Relaxed crystal structures

LiBeH3 (Pnma), relaxed in PBE:
{"group": "Pnma", "cell": {"a": 4.523, "b": 6.276, "c": 4.388}, "sites": [["Li", "4c", 0.0529, 0.25, 0.9893], ["Be", "4b", 0, 0, 0.5], ["H", "4c", 0.4818, 0.25, 0.0752], ["H", "8d", 0.2941, 0.0383, 0.7068]]}

LiB2H7 (Fdd2), relaxed in PBE:
{"group": "Fdd2", "cell": {"a": 7.576, "b": 9.096, "c": 14.346}, "sites": [["Li", "8a", 0, 0, 0], ["B", "16b", 0.1241, 0.0568, 0.1609], ["H", "8a", 0, 0, 0.2131], ["H", "16b", 0.2343, 0.0383, 0.2218], ["H", "16b", 0.0846, 0.1843, 0.1467], ["H", "16b", 0.1762, 0.9905, 0.0931]]}

LiB2H7 (Cc), relaxed in PBE:
{"group": "Cc", "cell": {"a": 5.947, "b": 7.701, "c": 8.753, "beta": 94.59}, "sites": [["Li", "4a", 0, 0.9592, 0], ["B", "4a", 0.8032, 0.2607, 0.0548], ["B", "4a", 0.8604, 0.0758, 0.2352], ["H", "4a", 0.8426, 0.2418, 0.203], ["H", "4a", 0.8285, 0.4177, 0.0692], ["H", "4a", 0.613, 0.217, 0.0108], ["H", "4a", -0.0518, 0.2078, -0.0232], ["H", "4a", 0.7478, 0.0837, 0.3451], ["H", "4a", 0.0622, 0.0577, 0.267], ["H", "4a", 0.7773, 0.9661, 0.1493]]}

Li2B2H7(BH4) (P1), relaxed in PBE:
{"group": "P1", "cell": {"a": 4.402, "b": 4.263, "c": 7.573, "alpha": 95.74, "beta": 88.6, "gamma": 84.93}, "sites": [["Li", "1a", 0.443, 0.963, 0.331], ["Li", "1a", 1.0358, 0.5249, 0.7149], ["B", "1a", -0.0196, 0.9479, 0.1509], ["B", "1a", 0.9243, 0.1077, 0.8935], ["B", "1a", 0.4662, 0.5094, 0.4962], ["H", "1a", -0.0722, 0.1966, 0.0638], ["H", "1a", 0.007, 0.1223, 0.2866], ["H", "1a", 0.1802, 0.1198, 0.8325], ["H", "1a", 0.2103, 0.7795, 0.1055], ["H", "1a", 0.7463, 0.3337, 0.8693], ["H", "1a", 0.7609, 0.7977, 0.1576], ["H", "1a", 0.8027, 0.8722, 0.8462], ["H", "1a", 0.4125, 0.2782, 0.5715], ["H", "1a", 0.4646, 0.4475, 0.3348], ["H", "1a", 0.2694, 0.7295, 0.5383], ["H", "1a", 0.7151, 0.5965, 0.5359]]}

Li2B2H7(BH4) (P1), relaxed in PBE:
{"group": "P1", "cell": {"a": 4.311, "b": 5.861, "c": 8.096, "alpha": 109.03, "beta": 104.32, "gamma": 105.26}, "sites": [["Li", "1a", 0, 0, 0], ["Li", "1a", 0.2449, 0.7557, 0.525], ["B", "1a", 0.3007, 0.3685, 0.3394], ["B", "1a", 0.1553, 0.9923, 0.3423], ["B", "1a", 0.4048, 0.914, 0.8577], ["H", "1a", 0.4064, 0.2187, 0.409], ["H", "1a", 0.5547, 0.5571, 0.4587], ["H", "1a", 1.0425, 1.0048, 0.4671], ["H", "1a", 0.031, 0.3864, 0.3485], ["H", "1a", 0.3506, 0.8755, 0.3335], ["H", "1a", 0.3263, 0.3304, 0.1879], ["H", "1a", 0.9194, 0.9038, 0.1939], ["H", "1a", 0.3046, 0.8204, 0.9585], ["H", "1a", 0.6364, 0.1292, 0.9504], ["H", "1a", 0.1694, 0.9437, 0.7558], ["H", "1a", 0.5061, 0.7592, 0.7642]]}

LiB2H7 (I-4), relaxed in PBE:
{"group": "I-4", "cell": {"a": 5.904, "c": 14.298}, "sites": [["Li", "2a", 0, 0, 0], ["Li", "2d", 0, 0.5, 0.75], ["B", "8g", 0.166, 0.9225, 0.1483], ["H", "4e", 0, 0, 0.2002], ["H", "8g", 0.2354, 0.8056, 0.2122], ["H", "8g", 0.2886, 0.0785, 0.1266], ["H", "8g", 0.1182, 0.7931, 0.0853]]}
